Relaxed crystal structures

NiAlF5 (Immm), relaxed in r2SCAN+U:
{"group": "Immm", "cell": {"a": 3.498, "b": 6.136, "c": 7.397}, "sites": [["Ni", "2a", 0, 0, 0], ["Al", "2c", 0.5, 0.5, 0], ["F", "2d", 0.5, 0, 0.5], ["F", "4h", 0, 0.2984, 0.5], ["F", "4i", 0, 0, 0.2591]]}

NiVF4 (Cmmm), relaxed in r2SCAN+U:
{"group": "Cmmm", "cell": {"a": 6.68, "b": 6.702, "c": 3.16}, "sites": [["Ni", "2a", 0, 0, 0], ["V", "2c", 0.5, 0, 0.5], ["F", "4g", 0.2984, 0, 0], ["F", "4j", 0, 0.191, 0.5]]}

NiCrF4 (Cmmm), relaxed in r2SCAN+U:
{"group": "Cmmm", "cell": {"a": 6.704, "b": 7.115, "c": 3.076}, "sites": [["Ni", "2a", 0, 0, 0], ["Cr", "2c", 0.5, 0, 0.5], ["F", "4g", 0.3048, 0, 0], ["F", "4j", 0, 0.1811, 0.5]]}

CuNiF4 (Cmmm), relaxed in r2SCAN+U:
{"group": "Cmmm", "cell": {"a": 6.613, "b": 6.966, "c": 2.989}, "sites": [["Ni", "2a", 0, 0, 0], ["Cu", "2c", 0.5, 0, 0.5], ["F", "4g", 0.3092, 0, 0], ["F", "4j", 0, 0.1873, 0.5]]}

NiMnF5 (Immm), relaxed in r2SCAN+U:
{"group": "Immm", "cell": {"a": 3.633, "b": 6.56, "c": 7.546}, "sites": [["Ni", "2a", 0, 0, 0], ["Mn", "2c", 0.5, 0.5, 0], ["F", "2d", 0.5, 0, 0.5], ["F", "4h", 0, 0.3166, 0.5], ["F", "4i", 0, 0, 0.256]]}

NiCrF5 (Immm), relaxed in r2SCAN+U:
{"group": "Immm", "cell": {"a": 3.691, "b": 6.26, "c": 7.59}, "sites": [["Ni", "2a", 0, 0, 0], ["Cr", "2c", 0.5, 0.5, 0], ["F", "2d", 0.5, 0, 0.5], ["F", "4h", 0, 0.307, 0.5], ["F", "4i", 0, 0, 0.2501]]}

NiVF4 (I-4m2), relaxed in r2SCAN+U:
{"group": "I-4m2", "cell": {"a": 4.061, "c": 9.407}, "sites": [["Ni", "2a", 0, 0, 0], ["V", "2c", 0, 0.5, 0.25], ["F", "4e", 0, 0, 0.2134], ["F", "4f", 0, 0.5, 0.0264]]}

NiRhF4 (C2/m), relaxed in r2SCAN+U:
{"group": "C2/m", "cell": {"a": 6.917, "b": 6.62, "c": 3.236, "beta": 94.85}, "sites": [["Ni", "2a", 0, 0, 0], ["Rh", "2d", 0.5, 0, 0.5], ["F", "4i", 0.2847, 0, 0.0344], ["F", "4h", 0, 0.1897, 0.5]]}

AgNiF4 (C2/m), relaxed in r2SCAN+U:
{"group": "C2/m", "cell": {"a": 7.147, "b": 6.855, "c": 3.191, "beta": 95.25}, "sites": [["Ag", "2a", 0, 0, 0], ["Ni", "2d", 0, 0.5, 0.5], ["F", "4g", 0, 0.315, 0], ["F", "4i", 0.226, 0, 0.4555]]}

Ni2OF3 (Amm2), relaxed in r2SCAN+U:
{"group": "Amm2", "cell": {"a": 3.053, "b": 6.674, "c": 6.481}, "sites": [["Ni", "2a", 0, 0, 0], ["Ni", "2b", 0.5, 0, 0.4804], ["O", "2a", 0, 0, 0.2938], ["F", "2a", 0, 0, 0.6909], ["F", "4e", 0.5, 0.1975, 0.9899]]}

Ni2OF3 (Amm2), relaxed in HSE06:
{"group": "Amm2", "cell": {"a": 3.053, "b": 6.704, "c": 6.493}, "sites": [["Ni", "2a", 0, 0, 0], ["Ni", "2b", 0.5, 0, 0.4799], ["O", "2a", 0, 0, 0.2936], ["F", "2a", 0, 0, 0.6902], ["F", "4e", 0.5, 0.1974, 0.99]]}
